Relaxed structures from a DFT study of these cases:
- an O vacancy with added NH near the interface of amorphous HfO2 on amorphous In2O3
- an O vacancy near the interface of amorphous HfO2 on amorphous In2O3

They can include metastable forms and reference structures, such as a clean host or a free molecule. Learned potentials proposed many of the starting structures, and made any amorphous part.

A periodic cell (HHf40In52NO157, charge +1, net moment 1 μB), relaxed in r2SCAN:
251
Lattice="11 0 0 0 11 0 0 0 26.2338" pbc="T T T"
O 10.885 9.496 0.006
Hf 7.716 8.151 0.213
O 5.846 9.475 0.242
Hf 5.581 5.495 0.335
O 9.527 7.148 0.254
O 0.005 4.588 0.407
O 3.896 6.472 0.515
In 9.843 0.243 0.63
O 1.072 0.836 0.566
In 1.813 5.718 0.583
O 7.737 0.881 0.743
O 2.727 3.696 0.984
O 2.804 9.685 1.107
In 5.732 0.35 1.383
In 0.772 2.923 1.417
In 4.329 8.304 1.429
O 3.784 1.282 1.581
O 6.504 7.192 1.643
O 8.668 9.339 1.667
O 9.914 1.996 1.883
In 10.72 8.33 1.903
In 7.934 2.865 2.048
O 5.571 4.614 2.107
O 1.512 7.259 2.086
In 2.13 0.153 2.451
O 6.099 2.023 2.637
In 4.184 3.069 2.701
O 1.015 4.76 2.901
O 8.249 4.718 3.045
O 0.197 10.191 3.063
O 5.622 10.152 3.202
O 1.38 1.956 3.287
In 7.486 9.165 3.334
O 4.255 7.488 3.398
In 6.488 5.933 3.46
In 10.152 5.337 3.624
O 10.024 7.46 3.748
In 2.355 6.431 3.794
In 10.294 1.415 3.906
O 8.252 1.972 4.08
O 3.495 4.501 4.182
O 7.152 7.567 4.51
O 2.673 10.541 4.494
In 6.334 0.933 4.555
O 4.34 1.978 4.643
In 1.567 3.6 4.671
O 10.424 3.409 4.754
In 4.226 9.027 4.857
O 7.881 10.414 4.941
In 0.783 9.57 5.032
O 2.231 8.031 5.286
O 6.405 4.988 5.414
In 8.293 3.565 5.493
O 1.26 5.577 5.574
O 10.71 0.454 5.689
O 9.222 5.477 5.678
In 8.944 7.506 5.664
In 4.792 3.688 5.816
In 3.193 0.848 6.126
O 6.687 2.364 6.208
O 5.092 10.659 6.156
O 1.829 2.539 6.447
O 10.355 8.878 6.473
O 4.605 7.878 6.642
In 8.986 10.543 6.657
In 10.744 4.926 7.028
In 2.611 6.71 6.998
In 6.006 6.301 7.144
O 4.165 5.161 7.246
O 7.558 7.861 7.199
O 9.627 3.078 7.415
In 0.32 1.564 7.528
O 4.206 2.301 7.464
O 1.872 10.86 7.596
In 5.996 1.322 7.85
In 5.726 9.283 7.872
O 1.557 5.005 8.144
O 7.401 10.73 8.08
O 10.072 6.47 8.3
O 10.118 0.077 8.396
In 2.953 3.58 8.528
O 7.266 5.115 8.588
O 1.696 7.684 8.591
In 0.348 9.238 8.577
O 4.704 10.898 8.994
In 8.245 7.132 9.096
O 5.918 7.603 9.129
In 8.676 3.454 9.318
O 1.504 2.126 9.364
In 2.647 0.283 9.577
O 6.623 2.339 9.583
In 0.687 6.06 9.714
O 9.536 8.832 9.7
O 10.423 4.349 9.95
In 8.62 10.778 9.987
O 4.021 4.122 10.198
In 6.009 4.446 10.159
O 1.308 9.964 10.466
O 9.328 1.772 10.626
In 5.596 0.757 10.822
O 6.687 9.952 10.862
In 0.348 2.885 11.06
O 7.891 7.263 11.202
In 5.658 7.966 11.183
O 3.615 1.011 11.316
O 7.807 4.225 11.274
O 3.542 7.426 11.329
O 1.639 4.734 11.504
O 0.422 7.149 11.455
O 5.702 5.851 11.739
In 9.647 8.253 11.809
In 3.623 5.386 11.95
In 1.951 8.594 11.905
O 9.024 10.28 12.074
In 8.264 2.554 12.402
O 6.691 1.181 12.493
O 0.992 1.625 12.736
In 7.643 5.792 12.741
O 10.204 3.663 12.839
In 0.201 5.495 12.931
In 3.1 2.124 12.972
O 4.376 3.69 13.142
In 10.545 0.026 13.241
O 5.748 8.698 13.205
In 7.163 10.244 13.206
O 0.141 9.043 13.33
O 9.462 6.757 13.411
O 2.989 9.071 13.654
O 9.272 1.56 13.995
O 7.177 3.517 14.133
O 3.978 6.084 14.197
O 1.479 4.048 14.251
O 3.656 1.005 14.611
Hf 0.103 2.663 14.593
O 6.713 6.03 14.588
O 0.794 6.571 14.659
Hf 4.468 8.103 14.725
O 8.611 9.205 14.7
Hf 5.351 4.352 14.806
In 2.232 10.452 14.973
O 6.896 0.384 15.131
O 0.484 0.528 15.118
Hf 10.319 7.982 15.07
Hf 2.361 5.533 15.493
Hf 7.923 2.251 15.577
O 9.666 3.661 15.622
O 3.551 3.902 15.932
O 6.057 8.401 15.912
O 1.097 8.786 15.88
Hf 4.92 0.651 16.203
O 5.883 2.648 16.241
O 9.23 6.543 16.245
O 3.843 9.786 16.154
O 3.206 7.255 16.294
Hf 7.124 6.864 16.429
Hf 8.082 10.143 16.459
O 9.145 0.881 16.569
O 0.886 2.432 16.583
O 5.655 5.402 16.724
O 10.125 9.445 16.832
Hf 9.392 4.755 17.271
O 1.621 5.068 17.311
Hf 0.085 0.762 17.407
O 8.028 3.26 17.445
O 6.27 10.756 17.451
O 3.659 1.237 17.622
Hf 2.536 3.177 17.633
Hf 2.325 8.435 17.644
O 7.889 8.42 17.707
O 1.532 10.396 17.892
Hf 6.236 4.016 17.993
O 7.646 5.648 18.223
O 0.557 7.525 18.171
O 4.371 3.531 18.549
H 3.631 6.032 18.495
O 10.569 4.462 18.801
Hf 9.875 8.652 18.784
O 8.499 10.427 18.783
O 1.507 1.728 18.948
O 10.101 1.568 19.041
N 3.081 6.601 19.136
Hf 6.583 9.734 19.114
O 3.245 9.2 19.311
Hf 2.953 0.247 19.386
Hf 1.11 5.86 19.376
O 5.87 7.896 19.372
O 2.135 3.988 19.623
O 9.083 7.204 19.888
O 5.034 10.852 19.874
Hf 0.245 2.951 20.145
O 6.15 4.471 20.07
Hf 7.167 6.413 20.206
O 10.486 9.889 20.24
Hf 8.962 0.612 20.434
Hf 4.11 3.659 20.538
Hf 4.06 7.716 20.515
O 7.234 1.813 20.597
O 0.55 7.41 20.7
O 3.645 1.732 20.811
O 7.222 10.25 21.044
O 0.272 4.917 21.199
O 1.909 10.789 21.212
O 9.598 2.495 21.344
O 8.442 5.147 21.277
O 5.489 6.654 21.473
Hf 5.669 0.791 21.566
Hf 0.853 9.123 21.732
Hf 7.472 3.5 21.83
O 3.22 4.768 21.941
Hf 9.907 6.542 21.86
O 1.105 2.49 21.992
O 7.812 7.599 21.978
O 2.795 8.056 22.028
O 5.395 2.856 22.144
O 9.351 0.127 22.376
O 10.023 8.534 22.643
O 4.267 10.924 22.711
Hf 2.483 1.072 22.823
Hf 8.066 9.564 22.881
Hf 1.328 4.452 23.026
O 6.469 4.797 23.18
O 0.639 6.455 23.238
Hf 10.244 1.795 23.297
Hf 6.512 6.81 23.379
O 6.798 0.33 23.495
O 8.221 2.781 23.511
Hf 4.45 4.424 23.611
O 6.171 8.843 23.61
O 0.825 0.612 23.831
O 3.008 2.845 23.794
O 1.172 9.047 23.813
O 9.193 6.289 23.889
O 4.581 6.46 23.945
O 10.765 3.669 24.008
Hf 2.64 7.324 24.007
O 2.528 5.242 24.49
Hf 5.042 10.307 24.528
Hf 10.487 7.878 24.691
O 8.586 9.017 24.796
O 3.155 0.445 24.857
O 3.539 8.927 24.901
O 9.369 1.125 25.021
Hf 7.448 1.788 25.112
In 9.413 4.773 25.341
O 6.895 6.565 25.415
O 4.998 3.899 25.496
O 5.502 1.136 25.571
O 1.299 7.385 25.608
Hf 1.796 10.102 25.56
In 3.561 2.258 25.869
O 7.853 3.606 26.188

A periodic cell (HHf40In52NO157, charge +4, net moment 2 μB), relaxed in HSE06:
251
Lattice="11 0 0 0 11 0 0 0 26.2338" pbc="T T T"
O 10.84 9.44 0
Hf 5.481 5.479 0.279
O 9.497 7.138 0.334
Hf 7.695 8.067 0.275
O 5.768 9.434 0.264
O 10.952 4.461 0.359
O 3.779 6.427 0.459
O 0.983 0.79 0.575
In 9.779 0.182 0.697
In 1.71 5.62 0.694
O 7.684 0.828 0.754
O 2.667 3.635 0.957
O 2.73 9.687 1.114
In 5.673 0.33 1.401
In 0.709 2.829 1.386
In 4.198 8.255 1.365
O 6.379 7.115 1.549
O 3.738 1.272 1.583
O 8.613 9.339 1.675
O 9.842 1.943 1.945
In 10.716 8.313 1.917
In 7.885 2.857 2.049
O 5.514 4.607 2.053
O 1.519 7.247 2.07
In 2.076 0.147 2.47
O 6.068 2.012 2.631
In 4.17 3.066 2.676
O 0.927 4.741 2.834
O 0.194 10.129 3.045
O 8.147 4.703 3.131
O 1.29 1.95 3.282
O 5.574 10.221 3.253
In 6.301 6.037 3.407
O 4.253 7.512 3.372
In 7.456 9.328 3.355
In 10.092 5.339 3.577
O 10.045 7.419 3.719
In 2.341 6.468 3.78
In 10.223 1.535 4.004
O 8.191 2.066 4.118
O 3.452 4.54 4.106
O 7.169 7.629 4.364
O 2.626 10.602 4.523
In 6.273 1.016 4.612
O 4.301 2.063 4.646
In 1.571 3.612 4.592
In 4.186 9.098 4.821
O 10.411 3.508 4.86
In 0.739 9.609 5.021
O 7.839 10.527 4.968
O 2.209 8.079 5.228
In 8.052 3.792 5.295
O 6.266 5.13 5.365
O 1.288 5.605 5.51
In 8.894 7.556 5.556
O 10.674 0.496 5.711
O 9.161 5.537 5.681
In 4.709 3.773 5.814
In 3.168 0.924 6.143
O 5.034 10.744 6.145
O 6.624 2.51 6.231
O 1.794 2.59 6.398
O 10.293 8.908 6.424
O 4.566 7.989 6.624
In 8.956 10.578 6.675
In 10.77 4.849 6.82
In 2.584 6.777 6.918
O 7.548 7.909 7.109
O 4.099 5.271 7.198
In 5.937 6.413 7.164
O 4.17 2.403 7.478
In 0.32 1.642 7.569
O 9.84 3.186 7.72
O 1.86 10.976 7.658
In 5.638 9.46 7.838
In 6.005 1.513 7.949
O 1.478 5.058 8.11
O 7.372 10.85 8.09
O 10.091 0.143 8.401
O 1.529 7.753 8.405
In 2.932 3.697 8.534
O 9.794 6.029 8.47
O 7.166 5.234 8.618
In 0.42 9.459 8.552
O 4.689 0.024 9.036
In 8.168 7.304 9.022
O 5.931 7.798 9.067
O 1.52 2.219 9.396
In 9.014 4.114 9.403
In 0.59 6.244 9.532
In 2.696 0.431 9.641
O 9.619 8.834 9.614
O 6.465 2.358 9.765
In 8.618 10.898 9.977
O 4.024 4.355 10.114
In 6.048 4.413 10.183
O 1.408 10.005 10.425
O 10.696 4.617 10.581
O 9.43 1.868 10.685
O 6.655 10.059 10.904
In 5.533 0.853 10.958
In 0.401 2.734 11.15
O 7.92 7.371 11.137
In 5.69 8.027 11.117
O 7.92 4.322 11.28
O 3.608 7.438 11.276
O 3.567 1.183 11.432
O 0.596 7.112 11.402
O 5.765 5.909 11.7
In 9.752 8.251 11.69
In 2.039 8.623 11.823
In 3.696 5.43 11.928
O 9.059 10.247 11.987
O 1.942 4.244 12.065
In 8.332 2.601 12.395
O 6.776 1.223 12.557
In 0.175 5.396 12.706
In 7.654 5.938 12.69
O 0.956 1.483 12.841
In 2.99 2.424 13.049
O 10.275 3.561 13.036
O 4.544 3.766 13.149
In 7.224 10.271 13.137
O 5.867 8.673 13.178
O 0.197 9.027 13.233
O 9.53 6.78 13.29
In 10.472 10.973 13.263
O 3.157 9.162 13.496
O 9.197 1.461 14.034
O 7.266 3.545 14.19
O 3.896 6.208 14.214
O 6.7 6.085 14.545
O 1.617 3.739 14.616
O 0.76 6.348 14.563
Hf 4.579 8.154 14.602
O 3.575 1.129 14.702
Hf 0.082 2.55 14.675
O 8.723 9.228 14.665
In 2.241 10.492 14.725
Hf 5.461 4.36 14.784
Hf 10.44 7.938 14.963
O 6.789 0.279 15.187
O 0.435 0.438 15.179
Hf 2.353 5.463 15.425
Hf 7.868 2.168 15.561
O 1.242 8.728 15.623
O 9.687 3.507 15.733
O 3.702 3.972 15.949
O 6.144 8.441 15.879
O 3.773 9.737 16.064
Hf 4.878 0.609 16.226
O 5.865 2.579 16.216
O 9.226 6.491 16.192
Hf 7.159 6.844 16.419
Hf 8.034 10.022 16.418
O 9.013 0.806 16.614
O 3.438 7.105 16.572
O 5.693 5.42 16.715
O 0.933 2.193 16.889
O 10.1 9.438 16.891
H 4.139 6.629 17.046
Hf 9.337 4.713 17.247
Hf 10.903 0.485 17.283
Hf 2.197 8.631 17.332
O 1.776 5.062 17.364
Hf 2.657 3.103 17.454
O 7.987 3.197 17.453
O 6.161 10.691 17.592
O 3.534 1.054 17.731
O 7.896 8.37 17.723
Hf 6.229 3.97 17.973
O 0.641 7.462 18.082
O 1.474 10.415 18.085
O 7.647 5.599 18.218
O 4.468 3.216 18.502
O 10.555 4.476 18.758
Hf 9.92 8.576 18.822
O 8.572 10.37 18.785
O 3.194 8.878 19.133
Hf 6.699 9.573 19.1
O 10.52 1.349 19.153
O 4.044 5.588 19.265
Hf 1.048 5.809 19.264
O 5.918 7.759 19.32
O 2.078 3.481 19.459
Hf 3.06 10.916 19.451
N 3.18 6.338 19.671
O 9.011 7.174 19.891
O 6.2 4.314 20.073
Hf 0.171 2.97 20.203
Hf 7.144 6.305 20.243
O 10.464 9.785 20.317
O 4.936 10.158 20.258
Hf 9.049 0.493 20.453
Hf 4.19 3.406 20.477
O 7.236 1.634 20.603
O 0.477 7.359 20.585
O 3.785 1.446 20.682
Hf 4.29 8.118 20.739
O 7.313 10.125 21.029
O 0.317 4.863 21.103
O 1.929 10.649 21.16
O 9.549 2.416 21.328
O 8.489 5.032 21.252
O 5.474 6.713 21.485
Hf 5.753 0.597 21.67
Hf 7.471 3.385 21.792
O 3.229 4.511 21.827
Hf 0.846 8.987 21.764
O 1.115 2.377 21.914
Hf 9.887 6.466 21.868
O 7.837 7.452 22.035
O 5.406 2.685 22.123
O 2.804 8.051 22.056
O 9.346 0.043 22.399
O 10.013 8.437 22.668
Hf 2.48 0.99 22.835
O 4.231 10.863 22.772
Hf 8.073 9.453 22.889
Hf 1.362 4.373 22.953
O 6.429 4.753 23.04
O 0.716 6.393 23.088
Hf 10.208 1.694 23.336
Hf 6.467 6.75 23.415
O 6.785 0.237 23.477
O 8.2 2.712 23.521
Hf 4.431 4.334 23.545
O 6.087 8.795 23.498
O 0.818 0.522 23.812
O 2.998 2.742 23.763
O 10.784 3.579 23.915
O 9.295 6.179 23.927
O 1.137 8.944 23.862
O 4.559 6.369 23.959
Hf 2.586 7.222 24.053
O 2.549 5.134 24.366
Hf 4.985 10.209 24.587
Hf 10.445 7.804 24.745
O 8.495 8.883 24.794
O 3.123 0.4 24.885
O 3.474 8.858 24.951
O 9.351 1.054 25.05
Hf 7.417 1.728 25.144
In 9.413 4.597 25.267
O 4.995 3.829 25.431
O 6.887 6.484 25.397
O 5.478 1.063 25.558
O 1.199 7.153 25.585
Hf 1.732 10.101 25.571
In 3.558 2.227 25.86
O 7.862 3.511 26.185

A periodic cell (HHf40In52NO157, charge +3, net moment 1 μB), relaxed in HSE06:
251
Lattice="11 0 0 0 11 0 0 0 26.2338" pbc="T T T"
O 10.839 9.437 0.008
Hf 5.595 5.417 0.322
O 9.51 7.109 0.297
Hf 7.712 8.063 0.255
O 5.774 9.406 0.29
O 0.002 4.48 0.357
In 1.802 5.603 0.535
O 3.89 6.371 0.462
O 0.992 0.781 0.607
In 9.797 0.193 0.689
O 7.692 0.848 0.768
O 2.692 3.621 0.994
O 2.725 9.641 1.129
In 4.206 8.221 1.334
In 5.687 0.304 1.418
In 0.721 2.854 1.432
O 3.746 1.239 1.614
O 6.496 7.045 1.564
O 8.626 9.328 1.661
In 10.749 8.266 1.89
O 9.855 1.95 1.958
O 1.533 7.147 2.017
In 7.885 2.833 2.064
O 5.555 4.561 2.107
In 2.074 0.124 2.473
O 6.072 1.978 2.655
In 4.178 3.039 2.7
O 0.912 4.669 2.881
O 0.219 10.07 3.041
O 8.167 4.669 3.16
O 1.294 1.914 3.316
O 4.278 7.481 3.342
In 7.485 9.295 3.345
O 5.598 10.192 3.271
In 6.332 6.014 3.434
In 10.104 5.321 3.6
In 2.355 6.412 3.742
O 10.044 7.405 3.702
In 10.228 1.515 4.016
O 8.197 2.028 4.128
O 3.457 4.515 4.124
O 7.167 7.622 4.391
O 2.644 10.57 4.532
In 6.287 0.98 4.625
In 1.57 3.582 4.623
O 4.309 2.041 4.665
In 4.207 9.065 4.8
O 10.397 3.469 4.912
In 0.757 9.57 5.014
O 7.863 10.488 4.968
O 2.228 8.033 5.188
In 8.078 3.758 5.311
O 6.286 5.107 5.388
O 1.28 5.585 5.511
In 8.903 7.546 5.561
O 10.69 0.464 5.713
O 9.171 5.529 5.682
In 4.725 3.751 5.826
In 3.18 0.895 6.151
O 6.638 2.486 6.238
O 5.053 10.728 6.15
O 1.808 2.564 6.418
O 10.313 8.881 6.425
O 4.576 7.973 6.613
In 8.972 10.551 6.678
In 10.768 4.835 6.834
In 2.585 6.751 6.898
O 7.56 7.902 7.121
O 4.103 5.256 7.197
In 5.944 6.399 7.173
O 4.179 2.387 7.487
In 0.323 1.625 7.573
O 9.835 3.165 7.723
O 1.87 10.956 7.663
In 5.65 9.442 7.836
In 6.012 1.494 7.953
O 1.483 5.037 8.111
O 7.385 10.837 8.088
O 10.1 0.123 8.403
O 1.535 7.73 8.387
In 2.937 3.68 8.542
O 9.8 6.013 8.47
O 7.17 5.224 8.621
In 0.431 9.439 8.557
O 4.695 0.006 9.035
In 8.177 7.285 9.031
O 5.931 7.782 9.068
O 1.519 2.206 9.397
In 9.016 4.081 9.415
In 0.598 6.229 9.533
In 2.7 0.42 9.644
O 9.629 8.816 9.614
O 6.464 2.354 9.762
In 8.621 10.894 9.974
O 4.029 4.362 10.111
In 6.051 4.41 10.19
O 1.418 9.988 10.419
O 10.697 4.611 10.575
O 9.418 1.888 10.658
O 6.662 10.053 10.893
In 5.534 0.845 10.956
O 7.925 7.367 11.142
In 5.693 8.024 11.121
In 0.398 2.735 11.152
O 7.918 4.323 11.278
O 3.61 7.437 11.262
O 3.57 1.191 11.421
O 0.601 7.102 11.399
O 5.772 5.911 11.704
In 9.758 8.246 11.697
In 2.04 8.614 11.831
In 3.703 5.436 11.932
O 1.945 4.252 12.042
O 9.069 10.252 11.973
In 8.332 2.605 12.394
O 6.787 1.217 12.538
In 0.185 5.396 12.721
In 7.663 5.931 12.702
O 0.949 1.484 12.828
In 2.983 2.438 13.041
O 10.27 3.569 13.023
O 4.551 3.768 13.132
In 7.232 10.27 13.134
O 5.862 8.683 13.173
O 0.2 9.021 13.226
O 9.535 6.779 13.295
In 10.464 10.966 13.278
O 3.155 9.162 13.488
O 9.198 1.476 14.026
O 7.258 3.557 14.166
O 3.911 6.207 14.211
O 1.601 3.757 14.577
O 6.714 6.089 14.556
O 0.775 6.375 14.562
Hf 4.579 8.169 14.614
O 8.735 9.253 14.641
O 3.563 1.145 14.677
Hf 0.078 2.549 14.676
In 2.243 10.495 14.729
Hf 5.45 4.378 14.778
Hf 10.454 7.954 14.977
O 6.788 0.297 15.155
O 0.423 0.432 15.159
Hf 2.356 5.458 15.43
Hf 7.87 2.202 15.561
O 1.25 8.765 15.63
O 9.678 3.53 15.718
O 3.697 3.967 15.906
O 6.174 8.455 15.861
O 3.818 9.759 16.014
Hf 4.894 0.609 16.181
O 5.873 2.608 16.212
O 9.241 6.503 16.201
Hf 7.173 6.852 16.427
Hf 8.02 10.034 16.403
O 3.412 7.138 16.54
O 8.988 0.82 16.594
O 5.684 5.449 16.724
O 0.894 2.201 16.811
O 10.083 9.468 16.875
H 4.082 6.686 17.075
Hf 10.875 0.509 17.281
Hf 9.365 4.716 17.267
O 1.744 5.014 17.339
Hf 2.637 3.063 17.426
Hf 2.158 8.631 17.378
O 7.995 3.216 17.456
O 6.173 10.71 17.561
O 3.578 1.096 17.681
O 7.905 8.391 17.716
Hf 6.227 4.002 17.971
O 0.584 7.519 18.055
O 1.457 10.473 18.058
O 7.662 5.61 18.218
O 4.416 3.381 18.476
O 10.591 4.469 18.766
Hf 9.885 8.609 18.811
O 8.551 10.397 18.785
O 3.242 9.054 19.049
O 10.447 1.387 19.124
Hf 6.679 9.613 19.101
Hf 1.122 5.892 19.266
O 5.944 7.775 19.276
Hf 3.054 0.029 19.434
O 2.071 2.961 19.44
N 3.136 6.646 19.462
O 3.103 5.348 19.667
O 9.001 7.203 19.896
O 6.137 4.381 20.062
Hf 0.178 2.975 20.197
Hf 7.139 6.33 20.233
O 4.952 10.195 20.246
O 10.46 9.829 20.296
Hf 9.032 0.522 20.459
Hf 4.144 3.457 20.466
O 7.221 1.677 20.61
O 0.452 7.402 20.59
Hf 4.255 8.073 20.613
O 3.937 1.462 20.655
O 7.318 10.156 21.036
O 0.401 4.868 21.088
O 8.486 5.045 21.24
O 1.928 10.73 21.164
O 9.549 2.419 21.344
O 5.463 6.724 21.442
Hf 5.728 0.63 21.651
Hf 0.842 9.045 21.733
Hf 7.454 3.413 21.811
Hf 9.887 6.491 21.847
O 3.184 4.42 21.939
O 1.071 2.387 22.003
O 7.823 7.465 22.04
O 2.791 8.09 21.996
O 5.399 2.74 22.154
O 9.353 0.057 22.409
O 10.012 8.455 22.647
O 4.228 10.916 22.801
Hf 2.445 1.002 22.898
Hf 8.069 9.477 22.895
Hf 1.337 4.38 22.998
O 6.431 4.775 23.069
O 0.719 6.411 23.088
Hf 10.206 1.724 23.336
Hf 6.411 6.779 23.381
O 6.786 0.258 23.508
O 8.184 2.722 23.525
O 6.104 8.819 23.534
Hf 4.436 4.31 23.574
O 1.143 8.983 23.819
O 0.799 0.536 23.875
O 2.99 2.727 23.857
O 10.741 3.611 23.949
O 9.322 6.199 23.919
O 4.5 6.371 23.856
Hf 2.587 7.254 23.974
O 2.508 5.155 24.448
Hf 4.989 10.229 24.583
Hf 10.455 7.821 24.709
O 8.533 8.911 24.795
O 3.118 0.372 24.928
O 3.489 8.844 24.934
O 9.342 1.087 25.067
Hf 7.412 1.74 25.144
In 9.417 4.657 25.314
O 6.865 6.514 25.362
O 5.013 3.814 25.459
O 5.479 1.055 25.593
O 1.244 7.25 25.566
Hf 1.737 10.056 25.583
In 3.559 2.201 25.899
O 7.836 3.568 26.208

A periodic cell (HHf40In52NO157, charge +3, net moment 1 μB), relaxed in HSE06:
251
Lattice="11 0 0 0 11 0 0 0 26.2338" pbc="T T T"
O 10.882 9.45 0.004
Hf 5.45 5.516 0.229
Hf 7.705 8.092 0.248
O 9.517 7.15 0.335
O 5.806 9.471 0.267
O 10.943 4.491 0.371
O 3.756 6.468 0.477
O 1.015 0.806 0.573
In 9.809 0.183 0.691
In 1.709 5.641 0.695
O 7.707 0.833 0.772
O 2.661 3.649 0.96
O 2.758 9.694 1.123
In 5.683 0.354 1.389
In 0.713 2.845 1.38
In 4.251 8.284 1.375
O 3.747 1.288 1.58
O 6.346 7.186 1.553
O 8.632 9.335 1.68
O 9.86 1.95 1.94
In 10.708 8.32 1.913
In 7.898 2.853 2.027
O 5.502 4.644 2.018
O 1.491 7.247 2.091
In 2.084 0.157 2.461
O 6.069 2.039 2.628
In 4.175 3.094 2.653
O 0.923 4.739 2.841
O 0.191 10.144 3.044
O 8.145 4.704 3.121
O 5.572 10.234 3.245
O 1.294 1.953 3.285
In 7.446 9.322 3.336
In 6.285 6.051 3.383
O 4.247 7.521 3.389
In 10.09 5.347 3.568
O 10.038 7.427 3.727
In 2.34 6.476 3.782
In 10.23 1.534 3.995
O 8.196 2.058 4.105
O 3.452 4.548 4.102
O 7.159 7.629 4.36
O 2.621 10.603 4.522
In 6.27 1.018 4.594
O 4.294 2.066 4.635
In 1.571 3.614 4.588
In 4.178 9.103 4.827
O 10.407 3.509 4.86
In 0.73 9.609 5.014
O 7.826 10.518 4.961
O 2.198 8.084 5.238
In 8.044 3.794 5.265
O 6.258 5.133 5.348
O 1.285 5.605 5.511
In 8.883 7.557 5.551
O 10.666 0.496 5.709
O 9.151 5.536 5.676
In 4.705 3.773 5.802
In 3.162 0.927 6.134
O 5.028 10.746 6.145
O 6.621 2.51 6.215
O 1.786 2.59 6.397
O 10.284 8.909 6.423
O 4.557 7.989 6.628
In 8.946 10.579 6.666
In 10.76 4.841 6.811
In 2.574 6.774 6.918
O 7.538 7.905 7.108
O 4.091 5.268 7.19
In 5.93 6.409 7.153
O 4.165 2.404 7.468
In 0.311 1.635 7.566
O 9.834 3.178 7.717
O 1.851 10.972 7.654
In 5.631 9.454 7.841
In 5.997 1.506 7.93
O 1.467 5.052 8.106
O 7.363 10.845 8.084
O 10.079 0.135 8.398
O 1.515 7.746 8.404
In 2.921 3.69 8.528
O 9.782 6.024 8.461
O 7.153 5.229 8.609
In 0.405 9.451 8.551
O 4.677 0.019 9.027
In 8.155 7.296 9.022
O 5.919 7.789 9.067
O 1.509 2.213 9.391
In 8.999 4.105 9.394
In 0.575 6.235 9.528
In 2.683 0.423 9.639
O 9.605 8.825 9.617
O 6.45 2.355 9.746
In 8.606 10.887 9.979
O 4.012 4.354 10.108
In 6.034 4.408 10.175
O 1.399 9.994 10.422
O 10.677 4.61 10.57
O 9.419 1.858 10.674
In 5.524 0.845 10.943
O 6.644 10.046 10.893
In 0.388 2.731 11.147
O 7.903 7.355 11.134
In 5.676 8.016 11.121
O 7.905 4.312 11.267
O 3.591 7.427 11.272
O 3.559 1.182 11.42
O 0.577 7.107 11.395
O 5.75 5.896 11.7
In 9.733 8.236 11.7
In 2.023 8.612 11.829
In 3.682 5.419 11.933
O 1.923 4.24 12.043
O 9.045 10.232 11.989
In 8.325 2.595 12.388
O 6.775 1.214 12.527
In 0.158 5.387 12.703
In 7.641 5.918 12.692
O 0.94 1.472 12.83
O 10.263 3.55 13.023
In 2.972 2.404 13.052
In 7.208 10.266 13.146
O 4.517 3.756 13.156
O 5.844 8.668 13.176
O 0.191 9.015 13.244
O 9.511 6.766 13.286
In 10.462 10.958 13.263
O 3.135 9.146 13.502
O 9.191 1.451 14.021
O 7.243 3.533 14.171
O 3.887 6.199 14.22
O 6.698 6.061 14.548
O 0.749 6.356 14.533
O 1.604 3.728 14.586
Hf 4.56 8.143 14.612
O 3.556 1.101 14.687
Hf 0.074 2.529 14.675
O 8.71 9.208 14.672
Hf 5.436 4.354 14.791
In 2.224 10.457 14.757
Hf 10.433 7.938 14.982
O 6.789 0.278 15.144
O 0.42 0.414 15.171
Hf 2.313 5.456 15.427
Hf 7.847 2.156 15.543
O 9.667 3.494 15.706
O 1.243 8.702 15.672
O 6.129 8.419 15.871
O 3.671 3.986 15.965
O 3.772 9.719 16.071
Hf 4.86 0.608 16.227
O 5.835 2.577 16.191
O 9.236 6.485 16.192
Hf 7.162 6.839 16.414
Hf 8.008 10.025 16.431
O 9.005 0.808 16.608
O 3.412 7.071 16.595
O 5.666 5.435 16.721
O 0.911 2.178 16.858
O 10.078 9.45 16.893
H 4.133 6.577 17.019
Hf 9.322 4.682 17.232
Hf 10.896 0.471 17.291
O 1.634 5.029 17.308
O 7.951 3.194 17.422
Hf 2.208 8.621 17.398
Hf 2.618 3.106 17.464
O 6.192 10.68 17.51
O 3.517 1.072 17.711
O 7.873 8.36 17.732
Hf 6.203 3.976 17.975
O 0.597 7.515 18.11
O 1.486 10.413 18.088
O 7.638 5.596 18.195
O 4.444 3.227 18.5
O 10.477 4.373 18.769
Hf 9.861 8.591 18.811
O 8.524 10.377 18.795
Hf 6.627 9.626 19.133
O 10.525 1.322 19.163
Hf 0.904 5.815 19.247
O 3.295 8.919 19.161
O 2.049 3.448 19.45
O 5.931 7.788 19.418
O 4.052 5.642 19.537
Hf 3.083 10.958 19.482
N 2.887 6.225 19.604
O 9.093 7.074 19.852
O 5.021 10.541 20.029
O 6.224 4.318 20.052
Hf 0.166 2.952 20.22
Hf 7.186 6.294 20.226
O 10.435 9.76 20.32
Hf 9.041 0.489 20.465
Hf 4.144 3.478 20.468
O 7.257 1.653 20.608
Hf 4.127 7.567 20.563
O 0.492 7.345 20.653
O 3.63 1.536 20.774
O 0.279 4.852 21.12
O 7.291 10.132 21.055
O 1.926 10.626 21.178
O 9.547 2.412 21.334
O 8.462 5.049 21.314
Hf 5.738 0.643 21.632
O 5.566 6.572 21.57
Hf 7.474 3.383 21.813
Hf 0.875 8.975 21.774
O 3.21 4.549 21.87
Hf 9.894 6.481 21.887
O 1.083 2.383 21.964
O 7.876 7.5 21.995
O 5.397 2.722 22.084
O 2.846 7.943 22.069
O 9.357 0.049 22.405
O 10.043 8.453 22.696
O 4.262 10.843 22.744
Hf 2.507 0.994 22.816
Hf 8.081 9.462 22.905
Hf 1.348 4.389 22.98
O 6.479 4.673 23.17
O 0.643 6.367 23.172
Hf 10.24 1.693 23.334
Hf 6.588 6.695 23.421
O 6.792 0.222 23.484
O 8.224 2.668 23.513
Hf 4.451 4.332 23.561
O 6.19 8.736 23.634
O 0.845 0.509 23.816
O 3.007 2.746 23.777
O 9.195 6.211 23.928
O 1.195 8.93 23.859
O 10.773 3.587 23.95
O 4.657 6.338 24.068
Hf 2.656 7.235 24.082
O 2.567 5.156 24.374
Hf 5.041 10.214 24.561
Hf 10.476 7.807 24.745
O 8.57 8.929 24.821
O 3.159 0.395 24.868
O 3.525 8.862 24.966
O 9.382 1.044 25.058
Hf 7.448 1.71 25.137
In 9.4 4.626 25.271
O 6.948 6.462 25.447
O 4.966 3.826 25.463
O 5.502 1.073 25.554
O 1.239 7.189 25.598
Hf 1.772 10.098 25.559
In 3.551 2.222 25.856
O 7.881 3.494 26.174
